Relaxed structures: InAs0.75P0.0625Sb0.1875/ZnTe on ZnTe(110)

Each layer is strained to the substrate's lattice, and an alloy is one quasirandom cell.

Bulk InAs0.75P0.0625Sb0.1875, strained in its (110) plane (12 As, 16 In, 1 P and 3 Sb atoms), relaxed in r2SCAN+rVV10:
32
Lattice="8.6083 0 0 0 12.174 0 0 0 8.7828" pbc="T T T"
As 2.166 4.58 1.114
As 6.442 4.587 1.123
In 0.018 6.077 1.098
In 4.286 6.1 1.112
As 2.167 10.619 1.112
P 6.435 10.614 1.117
In 4.327 12.118 1.105
In 8.574 12.039 1.178
As 0.03 1.504 3.237
In 6.453 2.972 3.205
In 6.445 9.078 3.166
As 4.278 1.496 3.253
In 2.16 3.067 3.267
As 0.024 7.609 3.256
As 4.281 7.611 3.256
In 2.165 9.141 3.275
In 0.092 0.011 5.388
In 4.223 0.089 5.489
As 2.17 4.585 5.468
Sb 6.445 4.574 5.474
In 0.081 6.188 5.492
In 4.229 6.213 5.48
As 2.178 10.613 5.475
Sb 6.442 10.61 5.479
Sb 0.023 1.497 7.719
As 4.267 1.492 7.731
In 2.236 3.151 7.7
As 0.023 7.612 7.726
As 4.282 7.615 7.726
In 2.151 9.163 7.705
In 6.358 3.054 7.782
In 6.458 9.102 7.82

A superlattice of the two layers (24 As, 32 In, 2 P, 6 Sb, 32 Te and 32 Zn atoms), relaxed in r2SCAN:
128
Lattice="8.6083 0 0 0 12.174 0 0 0 34.7823" pbc="T T T"
As 2.148 4.478 1.025
As 6.461 4.482 1.012
As 2.15 10.577 1.012
P 6.457 10.593 1.032
In 4.296 5.95 1.194
In 0.009 5.966 1.219
In 4.332 12.018 1.211
In 8.579 12.026 1.168
In 6.453 2.942 3.141
In 6.451 9.057 3.081
As 0.035 1.486 3.216
In 2.158 3.061 3.232
As 4.276 7.593 3.228
In 2.158 9.144 3.206
As 4.271 1.478 3.274
As 0.028 7.594 3.274
Sb 6.44 4.545 5.421
As 2.175 4.573 5.436
As 2.182 10.581 5.436
Sb 6.437 10.566 5.422
In 0.089 12.143 5.353
In 4.228 0.058 5.495
In 0.075 6.161 5.5
In 4.236 6.204 5.463
Sb 0.02 1.468 7.683
As 4.266 1.475 7.722
In 6.359 3.034 7.741
In 2.231 3.128 7.659
As 0.022 7.591 7.72
As 4.283 7.595 7.711
In 2.15 9.14 7.67
In 6.458 9.083 7.78
As 2.165 4.556 9.856
As 6.442 4.563 9.868
In 0.017 6.055 9.872
In 4.286 6.077 9.878
As 2.165 10.599 9.859
P 6.436 10.6 9.854
In 8.575 12.025 9.941
In 4.326 12.098 9.875
In 6.443 9.07 11.902
As 0.025 1.476 12.014
As 4.281 1.468 12.026
In 2.159 3.032 11.998
In 6.452 2.953 11.953
As 0.016 7.591 12.024
As 4.285 7.59 12.022
In 2.162 9.117 12.016
In 0.091 0.02 14.2
As 2.17 4.58 14.169
Sb 6.447 4.555 14.224
As 2.174 10.613 14.202
Sb 6.444 10.606 14.211
In 4.223 0.084 14.282
In 0.081 6.173 14.265
In 4.232 6.197 14.255
In 2.221 3.102 16.34
In 6.46 8.948 16.433
In 2.15 9.093 16.355
As 4.235 1.456 16.535
In 6.362 2.939 16.461
As 0.05 7.534 16.526
As 4.258 7.54 16.53
Sb 0.046 1.433 16.582
Zn 4.281 0.095 18.549
Zn 0.025 6.181 18.541
Zn 4.288 6.22 18.567
Te 2.171 4.653 18.72
Te 6.444 4.672 18.716
Te 2.176 10.674 18.727
Te 6.427 10.686 18.709
Zn 0.014 12.163 18.707
Te 4.313 1.545 20.779
Te 8.599 1.548 20.836
Zn 2.155 3.048 20.831
Zn 6.453 3.086 20.832
Te 4.309 7.624 20.819
Te 8.605 7.626 20.782
Zn 6.452 9.142 20.848
Zn 2.158 9.123 20.853
Zn 4.308 0.027 22.941
Zn 0.001 6.115 22.946
Zn -0.001 0.026 22.983
Te 2.151 4.586 22.974
Te 6.458 4.591 22.988
Zn 4.305 6.106 22.971
Te 2.153 10.681 22.976
Te 6.458 10.678 22.986
Te 0.002 1.544 25.133
Te 4.304 1.539 25.11
Zn 2.154 3.063 25.13
Zn 6.456 3.057 25.131
Te 0.002 7.631 25.11
Te 4.303 7.632 25.121
Zn 2.152 9.153 25.128
Zn 6.457 9.15 25.136
Zn 0.001 0.02 27.278
Zn 4.304 0.022 27.271
Te 2.153 4.589 27.281
Te 6.456 4.589 27.276
Zn 0.001 6.11 27.268
Zn 4.304 6.11 27.272
Te 2.153 10.674 27.282
Te 6.457 10.673 27.292
Te 0.004 1.552 29.421
Te 4.301 1.551 29.422
Zn 2.153 3.081 29.446
Zn 6.456 3.066 29.427
Te 0.002 7.632 29.422
Te 4.303 7.633 29.422
Zn 2.153 9.155 29.438
Zn 6.456 9.149 29.45
Zn 4.306 0.016 31.563
Zn 8.607 0.013 31.554
Te 2.153 4.593 31.613
Te 6.455 4.589 31.576
Zn 4.31 6.112 31.569
Zn 8.601 6.112 31.573
Te 2.153 10.669 31.595
Te 6.456 10.669 31.606
Te 4.316 1.567 33.703
Te 8.598 1.573 33.676
Te 4.326 7.679 33.7
Te 8.586 7.68 33.708
Zn 2.153 3.105 33.816
Zn 6.456 3.137 33.785
Zn 2.153 9.193 33.807
Zn 6.455 9.282 33.88
